Relaxed point defects in Ga2S3 (P61)

Each is one defect in a periodic cell, named by the atoms that it adds and removes. Nearby atoms may have rearranged, and its site needn't be the most stable one. Unless it was free, the lattice is the bulk crystal's, which may come from another functional.

As in place of one S atom (AsGa36S53, charge -1), relaxed in r2SCAN:
90
Lattice="9.7198 5.6117 0 0 11.2234 0 0 0 18.1397" pbc="T T T"
Ga 5.456 13.082 0.001
S 4.239 3.728 0.664
S 1.03 5.63 0.692
S 7.498 5.639 0.722
S 0.976 9.346 0.666
S 7.437 9.352 0.723
S 4.229 11.248 0.708
S 4.251 7.523 0.817
S 7.498 13.136 0.822
S 0.962 2.007 0.941
Ga 4.299 3.549 2.963
Ga 1.099 5.626 3.001
Ga 7.584 5.625 3.009
Ga 7.521 9.148 2.983
Ga 1.06 9.159 2.962
Ga 4.337 11.245 3.021
S 2.119 3.681 3.731
S 5.348 5.502 3.686
S 5.337 9.294 3.749
S 2.103 11.121 3.688
S 8.592 11.111 3.691
S 8.599 14.896 3.733
S 2.064 7.416 3.857
S 8.497 7.411 3.923
S 5.305 13.033 3.865
Ga 2.152 3.787 6.041
Ga 5.547 5.495 5.988
Ga 2.303 11.117 5.99
Ga 8.781 11.114 5.989
Ga 8.632 14.999 6.04
Ga 5.386 9.399 6.056
S 1.14 1.789 6.696
S 4.384 7.392 6.702
S 7.617 13.007 6.702
S 4.35 3.665 6.753
S 1.11 9.282 6.752
S 7.584 9.286 6.758
S 1.074 5.514 6.88
S 7.554 5.496 6.894
S 4.312 11.133 6.885
Ga 1.239 1.927 9.006
Ga 4.482 7.538 9.011
Ga 7.728 13.15 9.01
Ga 4.286 3.74 9.075
Ga 1.04 9.359 9.073
Ga 7.52 9.357 9.081
S 2.263 7.494 9.731
S 8.738 7.478 9.7
S 5.511 13.093 9.728
S 5.463 5.597 9.776
S 2.236 11.207 9.768
S 8.72 11.209 9.772
S 2.232 3.693 9.866
S 5.465 9.307 9.877
S 8.716 14.911 9.889
Ga 8.662 7.611 12.024
Ga 2.195 7.668 12.048
Ga 5.425 13.261 12.046
Ga 5.385 5.581 12.116
Ga 2.138 11.215 12.099
Ga 8.638 11.196 12.104
S 7.603 5.664 12.727
S 1.129 1.937 12.755
S 1.145 5.709 12.77
S 4.363 7.537 12.815
S 7.605 9.392 12.812
S 4.37 11.305 12.757
S 7.603 13.139 12.807
S 4.367 3.775 12.873
S 1.154 9.41 12.9
Ga 0.989 1.845 15.118
Ga 0.984 5.696 15.099
Ga 7.43 5.801 15.1
Ga 4.155 11.319 15.079
Ga 7.588 13.062 15.138
Ga 4.345 7.407 15.157
As 8.435 7.859 15.713
S 2.173 3.822 15.779
S 5.338 5.579 15.84
S 2.133 7.574 15.818
S 5.339 9.427 15.794
S 5.378 13.144 15.825
S 8.568 15.052 15.788
S 2.141 11.347 15.935
S 8.664 11.314 15.93
Ga 8.712 7.495 18.046
Ga 2.012 3.655 18.07
Ga 2.208 7.487 18.137
Ga 5.252 9.299 18.114
Ga 8.459 14.919 18.084

As in place of one S atom (AsGa36S53, charge +1), loosely relaxed in r2SCAN:
90
Lattice="9.7198 5.6117 0 0 11.2234 0 0 0 18.1397" pbc="T T T"
Ga 2.157 7.408 0.013
Ga 8.659 7.396 0.036
Ga 5.436 13.017 0.008
S 0.975 9.3 0.65
S 7.553 12.936 0.639
S 4.23 3.679 0.653
S 7.464 5.532 0.713
S 0.96 5.559 0.689
S 7.431 9.272 0.653
S 4.221 11.187 0.723
S 1.001 1.845 0.814
S 4.213 7.429 0.794
Ga 4.299 3.563 2.981
Ga 1.077 5.62 3.032
Ga 7.575 5.615 3.041
Ga 1.073 9.166 2.975
Ga 7.528 9.155 2.976
Ga 4.345 11.251 3.046
S 2.114 3.671 3.727
S 5.344 5.53 3.696
S 5.352 9.292 3.749
S 2.116 11.133 3.705
S 8.57 11.125 3.678
S 8.605 14.889 3.717
S 2.095 7.409 3.819
S 8.571 7.416 3.827
S 5.366 13.048 3.807
Ga 5.548 5.545 6.01
Ga 2.302 11.153 6.023
Ga 8.784 11.163 5.992
Ga 8.641 15.047 6.032
Ga 2.143 3.809 6.051
Ga 5.403 9.439 6.061
S 1.128 1.827 6.749
S 4.351 3.707 6.747
S 1.122 9.3 6.743
S 7.598 13.066 6.663
S 1.093 5.576 6.844
S 4.415 7.456 6.76
S 7.611 9.315 6.766
S 7.577 5.563 6.867
S 4.327 11.168 6.9
Ga 7.705 13.258 8.957
Ga 1.243 2 9.063
Ga 4.284 3.809 9.058
Ga 4.571 7.613 9.066
Ga 1.054 9.411 9.054
Ga 7.581 9.441 9.071
S 2.338 7.579 9.731
S 8.758 11.335 9.698
S 5.494 13.148 9.698
S 5.529 5.633 9.774
S 2.245 11.263 9.773
S 2.257 3.76 9.907
S 8.771 7.636 9.899
S 8.731 14.98 9.878
S 5.598 9.335 10.041
Ga 2.248 7.739 12.024
Ga 8.654 11.483 11.977
Ga 5.392 13.347 11.994
Ga 5.416 5.617 12.08
Ga 2.125 11.23 12.07
Ga 8.697 7.838 12.257
S 1.189 5.745 12.62
S 4.367 11.362 12.735
S 7.601 13.428 12.709
S 7.641 5.789 12.767
S 4.402 7.558 12.841
S 1.176 1.967 12.877
S 4.395 3.855 12.916
S 1.192 9.436 12.939
As 7.499 9.817 13.267
Ga 1.019 5.551 14.895
Ga 7.387 5.592 15.048
Ga 4.133 11.244 15.038
Ga 7.461 13.01 14.966
Ga 4.276 7.326 15.142
Ga 1.085 1.714 15.168
S 8.447 10.861 15.234
S 2.095 3.719 15.787
S 2.018 7.412 15.804
S 8.598 7.406 15.847
S 5.238 9.335 15.816
S 5.331 13.063 15.802
S 8.569 14.885 15.762
S 5.378 5.598 15.96
S 2.15 11.204 15.976
Ga 1.995 3.623 18.115
Ga 5.193 9.227 18.131
Ga 8.475 14.817 18.098

As in place of one S atom (AsGa36S53, charge +3), loosely relaxed in r2SCAN:
90
Lattice="9.7198 5.6117 0 0 11.2234 0 0 0 18.1397" pbc="T T T"
S 0.815 1.858 0.002
Ga 2.181 7.476 0.044
Ga 5.391 13.026 0.107
S 0.923 9.339 0.642
S 4.202 3.697 0.711
S 0.973 5.607 0.708
S 7.362 9.43 0.717
S 4.11 11.225 0.728
S 7.522 12.979 0.695
S 7.401 5.551 0.776
S 4.244 7.467 0.803
Ga 8.626 7.502 1.051
Ga 4.233 3.542 3.025
Ga 1 9.176 2.97
Ga 7.344 9.4 3.031
Ga 7.412 5.479 3.095
Ga 1.072 5.652 3.051
Ga 4.233 11.265 3.052
S 8.568 7.47 3.403
S 2.041 3.672 3.733
S 5.224 5.551 3.726
S 2.01 11.159 3.685
S 8.547 11.217 3.736
S 2.067 7.45 3.826
S 5.228 9.29 3.784
S 5.319 13.025 3.818
S 8.543 14.849 3.773
Ga 5.473 5.533 6.037
Ga 2.24 11.136 6.006
Ga 8.763 11.162 6.045
Ga 2.11 3.793 6.073
Ga 5.328 9.444 6.112
Ga 8.589 15.009 6.1
S 1.083 1.81 6.713
S 4.344 3.648 6.739
S 7.564 5.641 6.724
S 4.315 7.437 6.728
S 7.559 9.296 6.736
S 1.078 9.278 6.753
S 7.568 13.026 6.788
S 1.074 5.558 6.886
S 4.262 11.196 6.886
Ga 1.288 1.916 9.01
Ga 4.286 3.711 9.045
Ga 4.476 7.553 9.014
Ga 1.046 9.349 9.062
Ga 7.526 9.294 9.055
Ga 7.76 13.135 9.079
S 5.497 5.575 9.698
S 8.769 7.431 9.709
S 2.27 7.465 9.717
S 2.283 11.18 9.735
S 8.744 11.129 9.809
S 5.538 13.106 9.821
S 2.269 3.692 9.896
S 5.527 9.253 9.968
S 8.76 14.869 9.974
Ga 5.517 5.697 11.95
Ga 8.877 7.487 11.983
Ga 2.238 7.701 11.988
Ga 2.203 11.189 12.038
Ga 8.811 11.142 12.091
Ga 5.573 13.206 12.101
S 1.304 2.005 12.648
S 7.709 5.623 12.658
S 1.291 5.652 12.733
S 4.416 7.528 12.803
S 4.416 11.335 12.764
S 1.256 9.411 12.948
S 7.719 12.949 12.936
S 7.806 9.259 13.006
S 4.964 3.879 13.241
Ga 6.745 4.818 14.641
Ga 1.105 2.198 15.007
Ga 1.307 5.703 15.025
Ga 3.979 11.341 15.042
Ga 4.366 7.47 15.119
As 8.412 8.798 15.226
Ga 7.517 12.73 15.241
S 1.9 11.448 15.709
S 8.432 14.803 15.723
S 2.518 3.926 15.756
S 2.136 7.636 15.828
S 5.188 9.522 15.806
S 8.92 10.937 15.907
S 5.353 13.014 15.892
S 5.701 6.021 16.138
Ga 2.021 3.728 18.057
Ga 5.144 9.299 18.132
Ga 8.413 14.863 18.103

As in place of one S atom (AsGa36S53, atomic moments summing to 0.5 μB), loosely relaxed in r2SCAN:
90
Lattice="9.7198 5.6117 0 0 11.2234 0 0 0 18.1397" pbc="T T T"
Ga 2.192 7.464 0.004
S 4.216 3.723 0.653
S 0.983 5.617 0.684
S 7.476 5.608 0.702
S 0.98 9.339 0.656
S 7.442 9.334 0.653
S 4.234 11.239 0.715
S 0.991 1.917 0.811
S 4.23 7.508 0.837
S 7.501 13.098 0.778
Ga 4.295 3.568 2.966
Ga 1.083 5.631 3.01
Ga 7.576 5.629 3.024
Ga 1.066 9.167 2.966
Ga 7.534 9.163 2.962
Ga 4.344 11.253 3.033
S 2.111 3.683 3.717
S 5.345 5.529 3.688
S 5.356 9.295 3.733
S 2.113 11.128 3.691
S 8.575 11.129 3.67
S 8.602 14.903 3.72
S 2.074 7.416 3.84
S 8.556 7.424 3.843
S 5.319 13.051 3.847
Ga 2.151 3.789 6.038
Ga 5.545 5.52 6
Ga 5.407 9.405 6.048
Ga 2.313 11.121 6.002
Ga 8.78 11.131 5.981
Ga 8.638 15.014 6.039
S 1.147 1.792 6.703
S 4.353 3.681 6.745
S 4.399 7.422 6.735
S 1.12 9.282 6.746
S 7.607 9.289 6.746
S 7.611 13.025 6.687
S 1.082 5.534 6.853
S 7.568 5.529 6.865
S 4.33 11.131 6.891
Ga 1.252 1.94 9.017
Ga 4.533 7.56 9.048
Ga 7.73 13.171 8.997
Ga 4.286 3.757 9.066
Ga 1.062 9.37 9.066
Ga 7.578 9.377 9.063
S 2.303 7.513 9.726
S 8.757 7.491 9.719
S 8.748 11.246 9.75
S 5.509 13.11 9.718
S 5.498 5.594 9.781
S 2.258 11.219 9.77
S 2.242 3.707 9.879
S 8.735 14.929 9.875
S 5.559 9.298 9.964
Ga 2.197 7.677 12.03
Ga 5.43 13.302 12.031
Ga 5.394 5.561 12.106
Ga 8.624 7.678 12.055
Ga 2.139 11.217 12.087
Ga 8.598 11.266 12.085
S 7.627 5.637 12.739
S 1.141 5.728 12.729
S 4.38 11.33 12.746
S 1.112 1.934 12.8
S 4.369 7.513 12.815
S 7.615 13.278 12.764
S 4.35 3.792 12.894
S 1.19 9.415 12.928
As 7.384 9.464 13.033
Ga 0.948 5.707 15.032
Ga 7.419 5.679 15.034
Ga 1.093 1.814 15.106
Ga 4.317 7.407 15.127
Ga 4.174 11.317 15.053
Ga 7.564 13.058 15.072
S 2.102 3.814 15.762
S 2.108 7.539 15.823
S 8.605 7.523 15.808
S 5.297 9.411 15.811
S 8.583 11.213 15.774
S 5.368 13.152 15.809
S 8.598 15.018 15.779
S 5.411 5.678 15.948
S 2.165 11.31 15.948
Ga 1.992 3.673 18.07
Ga 8.664 7.467 18.134
Ga 5.209 9.28 18.113
Ga 5.442 13.077 18.13
Ga 8.476 14.887 18.086

As in place of one S atom (AsGa36S53, charge +2, atomic moments summing to 0.5 μB), loosely relaxed in r2SCAN:
90
Lattice="9.7198 5.6117 0 0 11.2234 0 0 0 18.1397" pbc="T T T"
S 0.828 1.807 0.041
Ga 2.166 7.487 0.005
Ga 5.406 13.057 0.064
S 0.909 9.347 0.64
S 4.164 3.695 0.689
S 0.974 5.608 0.71
S 7.379 9.459 0.722
S 4.152 11.234 0.709
S 7.377 5.595 0.777
S 4.213 7.513 0.823
S 7.488 13.094 0.787
Ga 8.623 7.525 1.042
Ga 4.229 3.538 2.987
Ga 1.076 5.65 3.033
Ga 0.99 9.17 2.954
Ga 7.339 9.403 3.025
Ga 4.24 11.264 3.029
Ga 7.409 5.491 3.087
S 8.562 7.479 3.41
S 2.044 3.677 3.734
S 5.219 5.545 3.718
S 2.017 11.147 3.673
S 8.551 11.21 3.739
S 2.042 7.45 3.843
S 5.226 9.288 3.783
S 5.285 13.028 3.839
S 8.539 14.861 3.781
Ga 5.472 5.524 6.027
Ga 2.253 11.134 5.99
Ga 8.767 11.154 6.045
Ga 2.118 3.783 6.069
Ga 5.34 9.439 6.107
Ga 8.59 15.003 6.109
S 1.094 1.8 6.709
S 4.351 3.642 6.735
S 7.561 5.64 6.716
S 4.318 7.433 6.716
S 1.085 9.284 6.744
S 7.563 9.292 6.747
S 7.577 13.012 6.798
S 1.071 5.534 6.9
S 4.273 11.191 6.878
Ga 1.285 1.905 9.017
Ga 4.286 3.709 9.042
Ga 4.46 7.548 9.007
Ga 1.054 9.348 9.06
Ga 7.529 9.288 9.074
Ga 7.764 13.112 9.101
S 5.485 5.578 9.688
S 8.773 7.424 9.709
S 2.257 7.46 9.716
S 2.301 11.172 9.717
S 5.537 13.116 9.819
S 2.263 3.697 9.876
S 5.51 9.251 9.947
S 8.712 11.115 9.878
S 8.743 14.899 9.916
Ga 5.491 5.7 11.945
Ga 8.899 7.458 12
Ga 2.21 7.671 12.005
Ga 2.257 11.167 12.033
Ga 5.595 13.232 12.108
Ga 8.776 11.106 12.197
S 1.355 1.963 12.613
S 7.687 5.597 12.624
S 1.27 5.656 12.773
S 4.401 7.54 12.795
S 4.474 11.328 12.751
S 1.241 9.416 12.913
S 7.739 13.005 12.904
S 7.879 9.161 13.119
S 4.938 3.891 13.234
Ga 6.734 4.912 14.645
Ga 1.107 2.069 14.973
Ga 4.111 11.346 15.045
Ga 1.136 5.708 15.092
Ga 4.329 7.483 15.118
As 8.461 8.339 15.25
Ga 7.633 12.871 15.242
S 2.423 3.924 15.734
S 2.047 11.411 15.733
S 8.456 14.985 15.722
S 2.114 7.642 15.815
S 5.285 9.493 15.788
S 5.42 13.071 15.871
S 8.808 11.141 15.972
S 5.57 5.973 16.153
Ga 1.978 3.711 18.005
Ga 5.171 9.298 18.098
Ga 8.398 14.917 18.081

Ca in place of one Ga atom (CaGa35S54, charge -1), loosely relaxed in r2SCAN:
90
Lattice="9.7198 5.6117 0 0 11.2234 0 0 0 18.1397" pbc="T T T"
Ga 2.205 7.499 0.005
Ga 5.445 13.067 0.031
Ca 8.808 7.462 0.402
S 4.436 3.863 0.622
S 7.26 5.331 0.739
S 1.076 5.603 0.665
S 0.936 9.337 0.672
S 7.329 9.686 0.71
S 4.121 11.267 0.663
S 7.541 12.915 0.708
S 4.258 7.557 0.798
S 1.589 1.94 0.974
Ga 4.266 3.569 2.907
Ga 7.389 9.257 2.917
Ga 7.456 5.535 2.977
Ga 1.076 5.621 2.98
Ga 1.007 9.144 2.968
Ga 4.249 11.27 2.967
S 8.552 7.425 3.476
S 2.101 3.694 3.738
S 5.274 5.535 3.728
S 2.036 11.115 3.69
S 8.572 11.132 3.701
S 5.261 9.312 3.753
S 5.261 13.039 3.809
S 8.549 14.869 3.751
S 2.029 7.409 3.857
Ga 2.155 3.831 6.037
Ga 5.514 5.524 6.014
Ga 2.269 11.141 5.984
Ga 8.775 11.13 5.985
Ga 8.603 15.014 6.049
Ga 5.352 9.435 6.06
S 1.123 1.824 6.69
S 4.352 7.424 6.714
S 7.563 9.293 6.729
S 7.592 13.019 6.709
S 4.351 3.678 6.768
S 7.566 5.585 6.807
S 1.087 9.3 6.752
S 1.05 5.523 6.918
S 4.279 11.17 6.883
Ga 1.238 1.943 8.998
Ga 4.479 7.547 9.016
Ga 7.72 13.152 9.012
Ga 4.286 3.751 9.086
Ga 1.034 9.365 9.071
Ga 7.517 9.357 9.062
S 2.263 7.499 9.728
S 8.74 7.493 9.711
S 5.504 13.099 9.727
S 5.477 5.606 9.778
S 2.229 11.215 9.76
S 8.712 11.211 9.77
S 2.238 3.692 9.889
S 5.468 9.319 9.871
S 8.703 14.923 9.877
Ga 8.684 7.647 12.039
Ga 2.197 7.668 12.04
Ga 5.432 13.268 12.04
Ga 5.409 5.59 12.115
Ga 2.149 11.214 12.088
Ga 8.636 11.197 12.104
S 1.155 5.706 12.738
S 7.644 5.679 12.724
S 4.384 11.307 12.733
S 1.154 1.949 12.763
S 4.373 7.539 12.802
S 7.605 13.142 12.802
S 4.399 3.791 12.89
S 1.16 9.413 12.888
S 7.63 9.395 12.863
Ga 1.092 1.827 15.097
Ga 0.988 5.69 15.063
Ga 7.507 5.73 15.063
Ga 4.363 7.443 15.139
Ga 4.199 11.307 15.055
Ga 7.587 13.027 15.141
S 2.171 3.812 15.739
S 2.149 7.549 15.814
S 8.666 7.53 15.761
S 5.369 9.433 15.78
S 5.378 13.138 15.819
S 8.595 15 15.802
S 5.443 5.673 15.866
S 8.663 11.241 15.865
S 2.163 11.279 15.868
Ga 2.221 3.682 18.069
Ga 5.225 9.367 18.11
Ga 8.412 14.792 18.124

Ca in place of one Ga atom (CaGa35S54, charge +1), loosely relaxed in r2SCAN:
90
Lattice="9.7198 5.6117 0 0 11.2234 0 0 0 18.1397" pbc="T T T"
Ga 2.181 7.441 0.04
Ga 8.67 7.416 0.008
Ga 5.428 13.042 0.002
Ga 8.479 14.86 0.01
S 7.566 12.934 0.577
S 4.235 3.695 0.661
S 0.984 5.58 0.669
S 7.465 5.566 0.737
S 0.981 9.318 0.677
S 7.442 9.285 0.651
S 4.223 11.209 0.715
S 0.994 1.88 0.834
S 4.223 7.482 0.845
Ga 4.309 3.565 2.985
Ga 1.087 5.617 3.009
Ga 1.079 9.158 2.991
Ga 7.538 9.155 2.973
Ga 4.354 11.245 3.035
Ga 7.587 5.622 3.062
S 2.124 3.677 3.712
S 5.357 5.526 3.71
S 5.356 9.28 3.73
S 2.132 11.116 3.69
S 8.582 11.136 3.654
S 8.611 14.889 3.737
S 2.088 7.395 3.838
S 8.582 7.423 3.841
S 5.38 13.041 3.796
Ga 2.18 3.796 6.033
Ga 5.58 5.51 6.024
Ga 5.414 9.406 6.042
Ga 2.344 11.111 5.997
Ga 8.823 11.159 5.96
Ga 8.661 15.009 6.058
S 1.197 1.787 6.635
S 4.382 3.674 6.738
S 1.149 9.269 6.748
S 7.628 9.315 6.676
S 7.633 13.021 6.703
S 4.468 7.42 6.814
S 1.097 5.523 6.886
S 7.599 5.52 6.889
S 4.352 11.119 6.91
Ga 1.298 1.928 8.939
Ga 7.703 9.296 8.955
Ga 7.741 13.173 9.002
Ga 4.294 3.734 9.054
Ga 4.649 7.519 9.126
Ga 1.103 9.381 9.057
S 8.847 7.454 9.525
S 5.515 13.08 9.708
S 2.251 3.694 9.843
S 2.404 7.558 9.756
S 2.296 11.22 9.766
S 5.527 5.522 9.855
S 8.736 11.237 9.851
S 8.797 14.874 9.931
S 5.815 9.154 10.139
Ga 2.278 7.791 12.034
Ga 5.308 13.274 12.009
Ca 8.105 7.974 12.057
Ga 2.062 11.288 12.067
Ga 8.672 11.667 12.103
Ga 5.299 5.445 12.183
S 1.179 5.79 12.669
S 4.34 11.285 12.73
S 1.037 1.949 12.814
S 7.516 13.522 12.75
S 4.157 3.714 12.88
S 7.455 5.535 12.887
S 4.412 7.491 12.87
S 1.195 9.452 12.958
S 7.702 10.254 13.665
Ga 1.062 1.716 15.044
Ga 1.083 5.636 14.953
Ga 4.113 11.265 15.022
Ga 7.405 13.234 15.034
Ga 7.313 5.636 15.126
Ga 4.288 7.365 15.176
S 8.453 11.12 15.385
S 2.047 3.747 15.774
S 2.039 7.506 15.833
S 8.58 7.462 15.826
S 5.261 9.375 15.813
S 5.274 13.129 15.803
S 8.589 15.003 15.827
S 2.15 11.288 16.007
S 5.318 5.635 16.059
Ga 2.004 3.627 18.095
Ga 5.207 9.255 18.13

Ca in place of one Ga atom (CaGa35S54, atomic moments summing to 0.6 μB), loosely relaxed in r2SCAN:
90
Lattice="9.7198 5.6117 0 0 11.2234 0 0 0 18.1397" pbc="T T T"
Ga 2.198 7.461 0.014
Ga 8.476 14.859 0.004
S 7.449 9.295 0.649
S 4.224 3.696 0.657
S 1.002 5.602 0.664
S 7.479 5.583 0.734
S 0.981 9.325 0.678
S 4.229 11.218 0.7
S 7.51 13.021 0.736
S 0.989 1.905 0.847
S 4.224 7.513 0.867
Ga 4.316 3.555 2.972
Ga 1.111 5.621 2.99
Ga 7.593 5.628 3.049
Ga 1.079 9.154 2.983
Ga 7.555 9.156 2.961
Ga 4.36 11.245 3.012
S 8.603 11.135 3.642
S 2.135 3.683 3.71
S 5.363 5.519 3.703
S 5.368 9.287 3.721
S 2.139 11.11 3.679
S 8.618 14.901 3.745
S 2.087 7.4 3.85
S 8.582 7.425 3.849
S 5.345 13.034 3.84
Ga 8.825 11.167 5.947
Ga 2.196 3.803 6.029
Ga 5.58 5.506 6.016
Ga 5.419 9.406 6.031
Ga 2.355 11.119 5.985
Ga 8.672 15.019 6.065
S 1.215 1.795 6.625
S 4.393 3.675 6.748
S 7.63 9.328 6.658
S 7.649 13.029 6.707
S 4.464 7.417 6.794
S 1.158 9.288 6.753
S 1.102 5.528 6.871
S 7.6 5.533 6.874
S 4.358 11.113 6.911
Ga 1.29 1.941 8.939
Ga 7.702 9.334 8.941
Ga 7.758 13.166 9.019
Ga 4.301 3.728 9.073
Ga 4.624 7.523 9.11
Ga 1.104 9.399 9.071
S 8.831 7.467 9.46
S 5.531 13.082 9.722
S 2.241 3.718 9.82
S 2.383 7.562 9.755
S 2.285 11.242 9.777
S 8.759 11.238 9.824
S 5.505 5.533 9.87
S 8.78 14.913 9.898
S 5.788 9.166 10.089
Ga 2.24 7.755 12.05
Ca 7.972 7.88 11.973
Ga 5.36 13.241 12.044
Ga 2.053 11.309 12.095
Ga 8.609 11.488 12.133
Ga 5.276 5.404 12.217
S 1.147 5.792 12.717
S 4.327 11.273 12.735
S 0.963 1.942 12.792
S 7.563 13.44 12.759
S 4.126 3.658 12.851
S 7.435 5.443 12.904
S 4.401 7.465 12.859
S 1.182 9.45 12.943
S 7.577 10.061 13.464
Ga 1.055 1.767 15.024
Ga 1.002 5.688 15.015
Ga 4.142 11.291 15.031
Ga 7.327 5.611 15.142
Ga 7.518 13.131 15.051
Ga 4.306 7.38 15.172
S 8.573 11.236 15.715
S 2.057 3.781 15.765
S 2.083 7.544 15.831
S 8.573 7.463 15.825
S 5.284 9.389 15.807
S 5.345 13.133 15.795
S 8.6 15.001 15.845
S 2.16 11.336 15.983
S 5.324 5.648 16.065
Ga 1.996 3.636 18.069
Ga 8.679 7.426 18.128
Ga 5.217 9.262 18.112
Ga 5.436 13.053 18.118

Fe in place of one Ga atom (FeGa35S54, charge -1, atomic moments summing to 3.6 μB), loosely relaxed in r2SCAN:
90
Lattice="9.7198 5.6117 0 0 11.2234 0 0 0 18.1397" pbc="T T T"
S 4.216 3.722 0.652
S 1.011 5.627 0.7
S 7.491 5.61 0.707
S 0.975 9.334 0.659
S 7.461 9.32 0.651
S 4.252 11.233 0.703
S 0.994 1.937 0.848
S 4.238 7.545 0.838
S 7.477 13.134 0.831
Ga 4.304 3.557 2.958
Ga 1.106 5.628 3.018
Ga 7.587 5.623 3.022
Ga 1.069 9.162 2.964
Ga 7.542 9.156 2.957
Ga 4.35 11.24 3.022
S 2.127 3.681 3.722
S 5.356 5.512 3.682
S 5.367 9.292 3.731
S 2.117 11.12 3.674
S 8.594 11.116 3.672
S 8.611 14.902 3.735
S 2.083 7.42 3.847
S 8.558 7.418 3.849
S 5.318 13.04 3.844
Ga 2.155 3.788 6.045
Ga 5.544 5.515 5.998
Ga 2.308 11.131 5.989
Ga 8.777 11.121 5.99
Ga 5.409 9.401 6.059
Ga 8.644 15.012 6.058
S 1.146 1.799 6.674
S 4.356 3.68 6.748
S 4.382 7.408 6.704
S 7.6 9.295 6.749
S 7.622 13.022 6.699
S 1.087 5.542 6.843
S 1.124 9.295 6.756
S 4.332 11.153 6.848
S 7.567 5.534 6.861
Ga 1.18 1.946 9.009
Ga 4.485 7.549 9.027
Ga 7.731 13.153 9.017
Ga 4.268 3.754 9.078
Ga 7.538 9.321 9.105
Ga 1.046 9.39 9.088
S 2.259 7.51 9.729
S 8.743 7.505 9.738
S 5.505 13.114 9.724
S 5.467 5.601 9.785
S 5.452 9.345 9.839
S 2.235 11.239 9.771
S 8.709 11.219 9.77
S 2.215 3.709 9.851
S 8.706 14.938 9.867
Ga 2.192 7.682 12.043
Ga 5.419 13.27 12.044
Ga 5.372 5.546 12.123
Fe 8.605 7.6 12.061
Ga 8.59 11.197 12.106
Ga 2.141 11.25 12.103
S 1.129 5.729 12.742
S 4.399 11.293 12.74
S 1.08 1.91 12.801
S 7.563 5.616 12.777
S 4.373 7.53 12.795
S 7.605 13.193 12.792
S 4.312 3.763 12.872
S 1.178 9.427 12.911
S 7.63 9.414 12.874
Ga 0.947 5.711 15.042
Ga 7.403 5.698 15.044
Ga 4.188 11.31 15.038
Ga 1.114 1.802 15.063
Ga 4.337 7.428 15.104
Ga 7.579 13.045 15.099
S 2.102 3.82 15.774
S 8.626 7.521 15.818
S 2.135 7.553 15.817
S 5.359 9.42 15.769
S 5.378 13.151 15.81
S 8.584 15.033 15.785
S 8.648 11.304 15.924
S 5.398 5.702 15.966
S 2.2 11.331 15.979
Ga 1.991 3.673 18.066
Ga 2.206 7.474 18.13
Ga 8.692 7.452 18.115
Ga 5.242 9.286 18.071
Ga 5.443 13.08 18.124
Ga 8.473 14.883 18.079

Fe in place of one Ga atom (FeGa35S54, charge +1, atomic moments summing to 3.8 μB), loosely relaxed in r2SCAN:
90
Lattice="9.7198 5.6117 0 0 11.2234 0 0 0 18.1397" pbc="T T T"
Ga 2.197 7.459 0.008
Ga 8.68 7.458 0.011
Ga 5.44 13.064 0.004
S 4.231 3.714 0.672
S 0.994 5.606 0.683
S 7.482 5.598 0.699
S 0.978 9.326 0.669
S 7.46 9.327 0.669
S 4.244 11.219 0.702
S 7.528 13.042 0.73
S 1.015 1.887 0.814
S 4.256 7.489 0.791
Ga 4.298 3.565 2.986
Ga 1.087 5.636 3.014
Ga 7.579 5.629 3.025
Ga 1.067 9.171 2.981
Ga 7.532 9.164 2.98
Ga 4.348 11.253 3.028
S 2.108 3.682 3.72
S 5.35 5.533 3.682
S 5.349 9.291 3.731
S 2.118 11.135 3.688
S 8.582 11.135 3.676
S 8.597 14.902 3.725
S 2.097 7.418 3.829
S 8.571 7.421 3.84
S 5.342 13.044 3.834
Ga 2.154 3.796 6.035
Ga 5.545 5.529 5.993
Ga 5.402 9.41 6.043
Ga 2.314 11.125 5.999
Ga 8.784 11.142 5.987
Ga 8.641 15.025 6.04
S 1.147 1.8 6.707
S 4.356 3.69 6.748
S 4.387 7.424 6.724
S 1.122 9.289 6.749
S 7.615 13.036 6.702
S 7.603 9.298 6.752
S 1.084 5.536 6.866
S 7.569 5.543 6.868
S 4.331 11.139 6.894
Ga 1.26 1.954 9.007
Ga 4.498 7.568 9.031
Ga 7.716 13.198 9.008
Ga 4.273 3.775 9.061
Ga 1.039 9.379 9.066
Ga 7.543 9.394 9.061
S 2.275 7.517 9.736
S 5.499 13.132 9.726
S 5.484 5.614 9.781
S 8.768 7.555 9.763
S 2.239 11.226 9.77
S 8.73 11.252 9.759
S 2.242 3.711 9.915
S 5.505 9.337 9.925
S 8.715 14.951 9.897
Ga 2.184 7.689 12.037
Ga 5.394 13.284 12.028
Ga 5.365 5.581 12.097
Fe 8.689 7.637 12.057
Ga 2.134 11.213 12.085
Ga 8.637 11.279 12.064
S 1.139 5.707 12.724
S 4.368 11.311 12.736
S 1.122 1.936 12.831
S 7.58 5.712 12.777
S 4.361 7.54 12.799
S 7.587 13.202 12.777
S 4.365 3.798 12.926
S 1.146 9.423 12.913
S 7.669 9.421 12.856
Ga 0.959 5.672 15.036
Ga 4.176 11.303 15.042
Ga 1.081 1.794 15.145
Ga 7.397 5.666 15.071
Ga 4.302 7.422 15.113
Ga 7.535 13.041 15.097
S 8.569 11.173 15.743
S 2.106 3.786 15.778
S 2.088 7.522 15.819
S 8.592 7.505 15.832
S 5.328 9.404 15.771
S 5.347 13.143 15.816
S 8.58 14.998 15.775
S 5.365 5.667 15.939
S 2.159 11.268 15.929
Ga 2.011 3.657 18.094
Ga 5.241 9.275 18.087
Ga 8.479 14.874 18.094
